Relaxed point defects in InGaO3 (P63/mmc)

Each is one defect in a periodic cell, named by the atoms that it adds and removes. Nearby atoms may have rearranged, and its site needn't be the most stable one. Unless it was free, the lattice is the bulk crystal's, which may come from another functional.

Ga in place of one O atom (Ga19In18O53, charge +4, atomic moments summing to 0.7 μB), loosely relaxed in r2SCAN:
90
Lattice="9.9626 0 0 4.9813 8.6278 0 0 0 12.0453" pbc="T T T"
In 4.982 8.542 0.072
In 4.981 2.882 0.17
O 3.178 1.961 1.02
O 6.783 1.965 1.02
O 9.961 7.673 1.042
O 8.515 4.604 1.088
O 11.407 4.602 1.09
O 4.98 4.862 1.067
O 6.667 7.64 1.059
O 13.258 7.64 1.058
Ga 9.957 3.373 1.539
O 9.962 0.045 2.79
O 4.978 2.843 2.844
O 8.58 2.83 2.936
O 11.341 2.828 2.935
O 3.317 0.009 2.987
O 6.642 0.01 2.982
Ga 3.287 1.908 2.954
Ga 6.669 1.91 2.954
Ga 4.979 4.776 2.998
O 6.672 5.734 2.983
O 13.247 5.735 2.983
O 9.959 5.763 3.037
Ga 6.662 7.661 3.01
Ga 9.962 7.689 2.988
Ga 13.263 7.662 3.008
Ga 8.3 4.856 3.147
Ga 11.62 4.854 3.145
Ga 9.96 1.691 3.56
O 3.251 1.995 4.877
O 6.709 1.995 4.877
O 4.981 4.776 4.919
O 6.569 7.721 4.949
O 9.963 7.667 4.936
O 13.355 7.723 4.946
O 8.321 4.758 5.025
O 11.599 4.757 5.023
O 9.962 1.855 5.321
In 3.327 0.021 5.932
In 6.636 0.021 5.934
In 4.98 2.875 5.987
In 6.636 5.773 5.986
In 13.288 5.773 5.98
In 9.963 5.791 6.098
In 1.704 2.896 6.158
In 8.257 2.897 6.159
In 4.982 8.583 6.324
O 4.982 0.969 7.024
O 1.772 0.967 7.122
O 8.194 0.966 7.121
O 9.963 3.844 7.141
O 3.353 3.867 7.069
O 6.609 3.865 7.07
O 4.98 6.622 7.084
O 8.281 6.753 7.056
O 11.648 6.753 7.055
O 4.984 8.627 8.891
Ga 1.69 0.921 9.03
Ga 8.276 0.921 9.029
Ga 4.983 0.975 9.022
O 4.982 2.865 8.996
Ga 3.387 3.878 8.99
Ga 6.576 3.878 8.99
Ga 9.964 3.867 9.017
O 6.65 5.776 9.04
O 9.965 5.787 9.046
O 13.279 5.776 9.046
Ga 4.983 6.699 9.038
Ga 8.297 6.73 9.005
Ga 11.633 6.731 9.004
O 3.35 0.004 9.142
O 6.616 0.004 9.139
O 1.714 2.877 9.173
O 8.251 2.877 9.173
O 1.565 0.879 11.017
O 8.399 0.877 11.015
O 3.466 3.918 10.975
O 6.496 3.92 10.974
O 9.963 3.851 10.957
O 4.984 6.745 10.973
O 8.269 6.687 11.007
O 11.657 6.692 11.008
O 4.983 1.029 11.051
In 1.812 2.876 11.587
In 8.149 2.875 11.582
In 9.964 5.839 11.936
In 3.329 0.005 12.036
In 6.634 0.007 12.039
In 3.348 5.777 12.001
In 6.617 5.774 12.007

In in place of one O atom (Ga18In19O53, charge +1), loosely relaxed in r2SCAN:
90
Lattice="9.9626 0 0 4.9813 8.6278 0 0 0 12.0453" pbc="T T T"
In 3.353 0.019 0.003
In 1.691 2.891 0.005
In 8.317 2.879 0.047
In 6.653 5.762 0.036
In 6.638 0.007 0.059
In 3.325 5.743 0.063
O 10.005 1.704 0.675
O 6.486 7.809 0.674
O 8.375 4.836 1.004
O 11.578 4.798 1.037
O 9.951 7.63 1.04
O 3.331 1.924 1.096
O 6.634 1.924 1.079
O 4.986 4.779 1.076
O 13.323 7.695 1.197
In 0.094 0.06 2.084
O 8.252 2.974 2.936
O 6.702 5.655 2.938
Ga 3.249 1.879 3.041
Ga 6.633 1.937 3.026
O 11.517 2.848 2.986
Ga 11.567 4.716 2.996
Ga 4.991 4.771 3.02
Ga 8.342 4.814 3
O 13.213 5.64 3.001
Ga 9.873 7.661 2.994
O 8.225 8.551 2.98
O 11.499 8.621 3.017
O 4.942 2.85 3.139
O 9.975 5.759 3.101
Ga 12.945 7.467 3.129
Ga 9.81 2.073 3.408
Ga 6.703 7.456 3.386
O 13.333 7.693 4.942
O 3.241 1.872 4.977
O 6.735 1.909 4.963
O 8.28 4.778 5.01
O 11.646 4.754 4.984
O 5.016 4.877 4.957
O 9.937 7.708 4.981
O 9.952 1.983 5.233
O 6.683 7.636 5.213
In 4.985 2.879 5.839
In 9.97 5.758 5.931
In 6.625 0.015 6.047
In 0.004 0.004 6.131
In 3.326 5.73 6.054
In 3.379 0.007 6.174
In 1.697 2.926 6.187
In 8.275 2.922 6.216
In 6.666 5.708 6.192
O 11.626 6.715 7.036
O 8.295 0.911 7.101
O 1.668 0.958 7.099
O 5.024 1.063 7.06
O 3.436 3.82 7.061
O 6.554 3.792 7.107
O 9.961 3.938 7.122
O 4.945 6.727 7.098
O 8.379 6.663 7.117
O 8.298 2.891 8.948
O 11.658 2.948 8.891
O 8.384 8.62 8.9
Ga 1.792 1.031 8.958
Ga 5.007 0.981 9.036
Ga 8.224 0.978 8.999
Ga 3.355 3.846 9.039
Ga 9.979 3.869 9.04
O 6.654 5.744 8.967
O 13.249 5.733 8.957
Ga 4.961 6.632 8.996
Ga 8.34 6.707 9.038
Ga 11.635 6.718 9.014
O 11.588 8.607 8.963
O 0.031 0.016 9.106
Ga 6.633 3.832 9.071
O 4.989 2.88 9.153
O 10.012 5.781 9.169
O 1.906 1.103 10.818
O 8.172 0.965 10.915
O 4.916 6.593 10.916
O 5.005 0.945 11.002
O 9.972 3.793 10.958
O 3.318 3.861 11.001
O 6.681 3.852 11.015
O 8.28 6.738 10.958
O 11.716 6.762 11.02
In 0.1 0.054 11.291
In 9.978 5.76 11.9
In 4.987 2.878 11.994

In in place of one O atom (Ga18In19O53, charge +3), relaxed in r2SCAN:
90
Lattice="9.9626 0 0 4.9813 8.6278 0 0 0 12.0453" pbc="T T T"
In 6.632 5.787 -0.001
In 9.963 5.805 0.017
In 4.981 8.616 0.075
In 4.98 2.888 0.198
O 3.185 1.957 1.012
O 6.774 1.957 1.01
O 8.406 4.615 1.082
O 11.518 4.613 1.081
O 4.981 4.874 1.084
O 6.661 7.676 1.071
O 9.961 7.703 1.058
O 13.263 7.676 1.07
In 9.959 2.926 1.368
O 4.978 2.849 2.848
O 9.961 0.026 2.876
O 3.317 0.015 3.019
O 6.641 0.015 3.017
Ga 3.282 1.913 2.971
Ga 6.675 1.913 2.971
Ga 4.979 4.79 3.011
O 6.671 5.747 3.02
O 13.248 5.748 3.019
O 9.96 5.769 2.979
Ga 6.662 7.665 3.023
Ga 9.961 7.692 3.001
Ga 13.259 7.665 3.024
O 8.51 2.774 3.053
O 11.409 2.774 3.053
Ga 8.313 4.826 3.08
Ga 11.607 4.826 3.082
Ga 9.959 1.67 3.644
O 3.288 1.989 4.911
O 6.673 1.989 4.911
O 4.98 4.774 4.927
O 9.962 7.654 4.941
O 8.333 4.765 4.988
O 11.589 4.765 4.988
O 6.568 7.742 4.969
O 13.356 7.742 4.968
O 9.962 1.854 5.386
In 3.332 0.019 5.941
In 6.63 0.019 5.941
In 4.981 2.88 6.017
In 6.642 5.784 5.954
In 13.284 5.784 5.955
In 1.717 2.914 6.139
In 8.245 2.913 6.14
In 9.963 5.786 6.09
In 4.981 8.573 6.368
O 4.982 0.96 7.031
O 8.273 6.745 7.049
O 11.655 6.745 7.049
O 1.786 0.988 7.122
O 8.179 0.986 7.122
O 9.963 3.844 7.133
O 3.343 3.895 7.065
O 6.62 3.896 7.065
O 4.983 6.604 7.094
O 0.002 0.004 8.852
O 4.984 2.87 8.938
Ga 1.707 0.917 9.009
Ga 8.258 0.916 9.008
Ga 4.982 0.973 9.019
Ga 3.401 3.904 8.98
Ga 6.565 3.905 8.979
Ga 9.964 3.896 9.006
O 9.966 5.803 8.988
Ga 8.307 6.73 9.015
Ga 11.624 6.729 9.015
O 6.653 5.798 9.056
O 13.279 5.797 9.057
Ga 4.985 6.71 9.067
O 8.346 8.619 9.112
O 11.581 8.619 9.112
O 1.727 2.898 9.162
O 8.24 2.898 9.16
O 8.355 0.864 10.949
O 9.962 3.893 10.929
O 1.606 0.865 10.95
O 4.981 1.044 11.029
O 3.513 3.941 10.952
O 6.449 3.943 10.951
O 8.303 6.679 11.022
O 11.623 6.68 11.022
O 4.983 6.778 11.001
In 1.86 2.882 11.486
In 8.101 2.881 11.484
In 3.332 0.004 12.025
In 6.628 0.004 12.023
In 13.294 5.786 12.043

In in place of one O atom (Ga18In19O53, charge +5), loosely relaxed in r2SCAN:
90
Lattice="9.9626 0 0 4.9813 8.6278 0 0 0 12.0453" pbc="T T T"
In 3.352 5.771 0.036
In 6.61 5.771 0.036
In 4.981 2.884 0.144
In 8.31 8.608 0.06
In 11.615 8.609 0.06
O 3.197 1.968 1.014
O 6.764 1.97 1.014
O 9.961 7.582 1.027
O 4.98 4.814 1.103
O 8.263 4.808 1.078
O 11.654 4.811 1.074
O 6.615 7.681 1.066
O 13.308 7.682 1.066
In 9.958 3.679 1.54
O 9.962 0.087 2.869
O 4.979 2.839 2.895
O 8.524 2.829 2.908
O 11.396 2.831 2.905
O 8.307 8.625 2.922
O 11.612 8.626 2.919
Ga 3.306 1.898 2.961
Ga 6.652 1.899 2.962
Ga 4.979 4.779 3.039
O 9.959 5.644 3
O 3.369 5.815 3.041
O 6.588 5.814 3.045
Ga 9.96 7.647 2.962
Ga 6.63 7.718 3.031
Ga 13.291 7.72 3.029
Ga 8.183 4.916 3.149
Ga 11.737 4.918 3.146
Ga 9.961 1.766 3.538
O 3.245 1.955 4.875
O 6.715 1.956 4.876
O 9.962 7.641 4.889
O 4.979 4.754 4.967
O 8.271 4.763 5.002
O 11.65 4.763 4.998
O 6.601 7.735 4.984
O 13.322 7.735 4.981
O 9.962 1.884 5.295
In 3.333 0.003 5.97
In 6.631 0.004 5.972
In 4.981 2.853 5.976
In 6.633 5.773 6.033
In 9.962 5.773 5.988
In 13.291 5.773 6.03
In 1.717 2.886 6.113
In 8.247 2.885 6.114
In 4.982 8.596 6.275
O 4.982 0.954 7.004
O 1.742 0.988 7.134
O 8.226 0.987 7.133
O 3.337 3.827 7.073
O 6.626 3.827 7.073
O 9.965 3.87 7.055
O 4.98 6.654 7.076
O 8.352 6.711 7.074
O 11.576 6.708 7.073
Ga 9.965 3.818 8.889
Ga 1.683 0.896 9.025
Ga 8.286 0.897 9.025
Ga 4.984 0.957 9.032
O 4.983 2.836 8.984
Ga 3.399 3.88 8.973
Ga 6.565 3.882 8.972
O 6.647 5.772 8.959
O 13.282 5.77 8.962
Ga 4.982 6.68 9.032
Ga 8.285 6.715 9.002
Ga 11.643 6.714 9.001
O 4.984 8.604 8.955
O 8.335 8.626 9.08
O 11.597 8.626 9.075
O 8.324 2.91 9.228
O 11.604 2.908 9.231
O 9.965 5.659 9.282
O 3.514 3.949 10.925
O 6.448 3.953 10.922
O 1.599 0.858 11.004
O 8.365 0.858 11.002
O 4.983 6.659 10.958
O 8.213 6.727 10.974
O 11.714 6.729 10.972
O 4.984 0.992 11.067
In 1.95 2.832 11.535
In 8.01 2.831 11.531
O 9.961 3.581 11.454
In 9.965 5.88 11.731
In 4.982 8.478 11.988

In in place of one O atom (Ga18In19O53, charge -1), loosely relaxed in r2SCAN:
90
Lattice="9.9626 0 0 4.9813 8.6278 0 0 0 12.0453" pbc="T T T"
In 1.657 2.869 0.042
In 8.297 2.868 0.035
In 6.635 5.748 0.025
In 13.275 5.75 0.029
In 8.295 8.623 0.038
In 11.618 8.62 0.021
O 9.95 1.71 0.714
O 6.465 7.752 0.71
O 13.429 7.754 0.665
O 8.339 4.813 1.018
O 11.565 4.82 1.021
O 9.96 7.603 1.019
O 3.341 1.927 1.082
O 6.619 1.923 1.086
O 4.977 4.767 1.085
In 9.965 0.014 2.176
Ga 3.318 1.915 3.032
Ga 6.689 1.896 3.031
O 8.34 2.921 2.976
O 11.669 2.978 2.981
Ga 4.984 4.849 3.029
Ga 8.3 4.79 2.993
Ga 11.609 4.824 3
O 13.221 5.724 2.981
O 6.7 5.76 2.976
Ga 9.974 7.632 2.996
O 8.415 8.617 2.979
O 11.543 8.596 2.991
O 9.95 5.739 3.105
O 4.998 2.887 3.166
Ga 10.035 2.106 3.349
Ga 6.836 7.641 3.319
Ga 13.147 7.61 3.319
O 3.241 1.872 4.984
O 6.732 1.872 4.982
O 8.263 4.766 5.007
O 11.649 4.778 5.014
O 4.981 4.894 4.978
O 9.96 7.692 5.01
O 9.967 1.966 5.201
O 13.237 7.64 5.197
O 6.68 7.65 5.18
In 4.987 2.879 5.818
In 9.955 5.746 5.943
In 6.596 0.003 6.149
In 6.655 5.712 6.146
In 14.938 8.624 6.116
In 3.368 0.009 6.155
In 1.695 2.912 6.171
In 8.273 2.91 6.164
In 3.3 5.713 6.157
O 1.647 0.944 7.115
O 8.311 0.948 7.116
O 4.984 1.077 7.079
O 3.431 3.778 7.08
O 6.538 3.781 7.081
O 9.962 3.905 7.105
O 4.984 6.722 7.114
O 8.356 6.679 7.099
O 11.553 6.675 7.1
O 8.288 2.925 8.915
O 11.639 2.925 8.912
O 6.678 5.716 8.927
O 13.241 5.716 8.91
O 8.354 8.614 8.923
O 11.57 8.611 8.922
Ga 1.742 1.003 8.991
Ga 8.219 1.002 8.988
Ga 9.962 3.853 9.033
Ga 4.978 6.615 8.986
Ga 8.319 6.699 9.028
Ga 11.594 6.695 9.027
Ga 4.981 0.979 9.057
Ga 3.34 3.825 9.059
Ga 6.624 3.826 9.056
O 9.953 5.745 9.122
O 4.982 8.625 9.138
O 4.982 2.875 9.155
O 1.837 1.064 10.861
O 8.113 1.071 10.852
O 4.977 6.483 10.85
O 11.636 6.714 10.948
O 4.975 0.931 11.011
O 3.295 3.843 11.009
O 6.662 3.841 11.007
O 9.962 3.785 10.96
O 8.269 6.727 10.956
In 14.933 8.615 11.358
In 9.953 5.743 11.912
In 4.98 2.873 12.018

In in place of one O atom (Ga18In19O53, charge -3), loosely relaxed in r2SCAN:
90
Lattice="9.9626 0 0 4.9813 8.6278 0 0 0 12.0453" pbc="T T T"
In 9.893 0.051 0.138
In 4.958 2.904 0.144
In 9.963 5.767 0.128
O 6.572 1.857 1.032
O 3.311 1.896 1.086
O 4.981 4.885 1.08
O 8.251 4.9 1.071
O 11.742 4.983 1.098
O 13.178 7.613 1.097
O 6.697 7.671 1.069
O 9.932 7.726 1.065
In 9.56 2.495 1.432
O 5.01 2.915 2.937
Ga 3.423 1.911 3.036
Ga 6.621 1.916 2.974
Ga 4.976 4.811 3.036
Ga 8.307 4.843 3.02
Ga 11.631 4.793 3.024
O 9.98 5.765 2.952
Ga 6.745 7.58 3.019
Ga 13.247 7.623 3.045
Ga 9.981 7.661 3.039
O 8.141 2.989 3.092
O 6.645 5.726 3.137
O 5.031 8.253 3.125
O 8.337 8.623 3.082
O 11.62 8.625 3.088
O 3.322 5.736 3.189
Ga 10.379 1.475 3.373
O 1.931 2.962 3.394
O 3.472 1.871 5.027
O 6.598 1.929 4.965
O 4.999 4.738 4.99
O 8.382 4.86 4.992
O 11.533 4.889 5.02
O 9.969 7.622 5.003
O 6.666 7.732 5.031
O 13.309 7.741 5.028
O 9.999 1.799 5.118
In 1.736 2.915 5.905
In 8.295 2.897 5.867
In 6.656 5.772 5.941
In 13.287 5.774 5.92
In 3.348 0.003 6.04
In 6.633 0.01 5.985
In 5.003 2.881 6.147
In 9.969 5.781 6.198
In 5.004 8.592 6.274
O 8.248 1.044 7.048
O 9.95 3.746 7.039
O 6.718 3.875 7.044
O 4.999 0.932 7.093
O 1.732 1.055 7.097
O 3.283 3.898 7.059
O 4.984 6.611 7.085
O 8.231 6.742 7.091
O 11.725 6.744 7.076
O 0.006 0.003 8.815
O 9.963 5.823 8.767
Ga 8.245 0.904 8.928
O 4.958 2.899 8.86
Ga 9.972 3.891 8.924
O 3.309 0.025 9.042
Ga 1.663 0.999 9.031
Ga 4.957 0.974 9.035
Ga 3.321 3.874 9.01
Ga 6.58 3.896 8.951
Ga 8.303 6.745 9.04
Ga 11.623 6.729 9.021
O 11.551 8.616 8.959
O 8.242 2.878 9.123
O 11.633 2.924 9.106
O 6.642 5.79 9.062
O 13.296 5.779 9.106
Ga 4.988 6.726 9.052
O 8.224 0.743 10.802
O 9.915 4.104 10.786
O 6.445 3.91 10.91
O 1.61 0.943 10.96
O 4.96 1.033 10.962
O 3.395 3.858 10.975
O 8.348 6.734 10.964
O 11.559 6.711 10.954
O 5.002 6.823 11.001
In 8.181 2.852 11.375
In 11.638 3.001 11.9
In 3.298 0.036 12.005
In 6.651 5.798 12.018
In 13.301 5.812 11.967
In 11.585 8.621 12.028

In in place of one O atom (Ga18In19O53, charge +2, atomic moments summing to 0.8 μB), loosely relaxed in r2SCAN:
90
Lattice="9.9626 0 0 4.9813 8.6278 0 0 0 12.0453" pbc="T T T"
In 3.35 0.015 0.006
In 1.687 2.893 0.004
In 8.306 2.878 0.028
In 6.646 5.754 0.023
In 6.634 0.007 0.052
In 3.324 5.74 0.055
O 9.991 1.711 0.728
O 6.481 7.795 0.734
O 8.355 4.824 1.016
O 11.58 4.804 1.039
O 9.954 7.626 1.041
O 3.324 1.92 1.098
O 6.635 1.925 1.083
O 4.987 4.781 1.082
O 13.352 7.71 1.204
In 0.118 0.073 2.07
O 8.291 2.937 2.932
O 6.691 5.706 2.936
Ga 3.272 1.889 3.038
Ga 6.631 1.931 3.024
O 11.541 2.865 2.965
Ga 11.575 4.743 2.992
Ga 4.988 4.774 3.02
Ga 8.328 4.804 2.989
O 13.224 5.655 2.998
Ga 9.898 7.651 2.991
O 8.252 8.561 2.963
O 11.513 8.623 3.006
O 4.954 2.858 3.128
O 9.966 5.752 3.089
Ga 12.953 7.475 3.129
Ga 9.88 2.132 3.405
Ga 6.785 7.487 3.391
O 13.339 7.699 4.936
O 3.238 1.87 4.967
O 6.731 1.908 4.955
O 11.64 4.75 4.973
O 8.27 4.771 4.984
O 5.014 4.874 4.951
O 9.933 7.704 4.972
O 9.954 1.955 5.208
O 6.666 7.647 5.195
In 4.983 2.877 5.85
In 9.966 5.754 5.93
In 6.621 0.01 6.049
In 3.32 5.729 6.053
In 14.939 8.624 6.15
In 3.378 0.008 6.183
In 1.697 2.922 6.189
In 8.271 2.915 6.202
In 6.659 5.706 6.185
O 11.621 6.71 7.036
O 8.289 0.918 7.096
O 1.663 0.957 7.098
O 5.023 1.058 7.06
O 3.428 3.821 7.062
O 6.557 3.791 7.101
O 9.957 3.923 7.111
O 4.945 6.718 7.095
O 8.369 6.661 7.108
O 11.652 2.941 8.909
O 8.374 8.62 8.91
Ga 1.781 1.026 8.964
Ga 5.003 0.98 9.04
Ga 8.22 0.98 8.996
O 8.295 2.891 8.958
Ga 3.351 3.844 9.042
Ga 9.973 3.863 9.042
O 6.651 5.742 8.972
O 13.249 5.733 8.967
Ga 4.96 6.63 8.995
Ga 8.331 6.706 9.041
Ga 11.631 6.716 9.017
O 11.587 8.608 8.969
O 0.024 0.013 9.102
O 4.985 2.878 9.146
Ga 6.629 3.83 9.067
O 10.001 5.776 9.169
O 1.877 1.083 10.84
O 8.176 0.969 10.921
O 4.925 6.597 10.924
O 4.999 0.944 11.006
O 6.67 3.848 11.014
O 9.968 3.788 10.97
O 3.317 3.857 11.006
O 8.268 6.74 10.972
O 11.714 6.761 11.026
In 0.081 0.046 11.29
In 9.974 5.758 11.908
In 4.982 2.875 11.995

In in place of one O atom (Ga18In19O53, charge +4, atomic moments summing to 0.7 μB), loosely relaxed in r2SCAN:
90
Lattice="9.9626 0 0 4.9813 8.6278 0 0 0 12.0453" pbc="T T T"
In 4.981 8.541 0.051
In 4.981 2.891 0.211
O 3.171 1.965 1.01
O 6.789 1.965 1.009
O 9.961 7.693 1.049
O 8.407 4.657 1.077
O 11.516 4.655 1.077
O 4.981 4.872 1.086
O 6.658 7.66 1.064
O 13.265 7.662 1.063
In 9.96 3.181 1.406
O 9.961 0.052 2.826
O 4.978 2.842 2.833
O 3.319 0.013 2.992
O 6.64 0.014 2.991
Ga 3.285 1.909 2.969
Ga 6.673 1.91 2.969
O 8.524 2.789 3.016
O 11.395 2.789 3.015
Ga 4.979 4.786 3.014
O 9.96 5.748 2.995
O 6.663 5.754 3.02
O 13.256 5.754 3.018
Ga 6.662 7.671 3.014
Ga 9.961 7.687 2.993
Ga 13.261 7.671 3.014
Ga 8.292 4.856 3.127
Ga 11.629 4.855 3.126
Ga 9.96 1.68 3.615
O 3.274 1.986 4.899
O 6.686 1.987 4.9
O 4.979 4.769 4.928
O 9.961 7.654 4.931
O 8.325 4.762 5.008
O 11.596 4.762 5.007
O 6.574 7.736 4.96
O 13.35 7.737 4.958
O 9.961 1.856 5.36
In 3.332 0.018 5.937
In 6.631 0.018 5.937
In 4.981 2.875 6.009
In 6.638 5.782 5.97
In 13.287 5.782 5.969
In 1.712 2.904 6.15
In 9.962 5.783 6.094
In 8.25 2.903 6.15
In 4.982 8.579 6.346
O 4.982 0.958 7.03
O 1.778 0.979 7.126
O 8.187 0.978 7.125
O 9.964 3.839 7.143
O 3.343 3.881 7.065
O 6.62 3.882 7.065
O 4.982 6.617 7.085
O 8.289 6.745 7.058
O 11.639 6.745 7.058
O 4.984 2.866 8.95
O 4.984 8.623 8.876
Ga 1.697 0.908 9.013
Ga 8.269 0.908 9.012
Ga 4.983 0.974 9.02
Ga 3.403 3.899 8.974
Ga 6.563 3.9 8.973
Ga 9.964 3.865 9.018
O 6.653 5.791 9.036
O 13.278 5.791 9.037
Ga 4.984 6.699 9.047
Ga 8.304 6.726 9.009
Ga 11.625 6.725 9.009
O 9.965 5.767 9.062
O 8.339 8.625 9.134
O 11.59 8.624 9.133
O 1.719 2.891 9.179
O 8.247 2.89 9.176
O 3.515 3.943 10.948
O 6.449 3.945 10.947
O 1.575 0.866 10.984
O 8.388 0.865 10.982
O 4.982 1.044 11.046
O 9.962 3.816 11.001
O 4.983 6.738 10.981
O 8.283 6.687 11.012
O 11.644 6.688 11.013
In 1.888 2.864 11.488
In 8.073 2.862 11.485
In 3.329 0.004 12.028
In 6.632 0.005 12.027
In 3.335 5.776 12.032
In 6.628 5.776 12.033
In 9.963 5.845 11.991
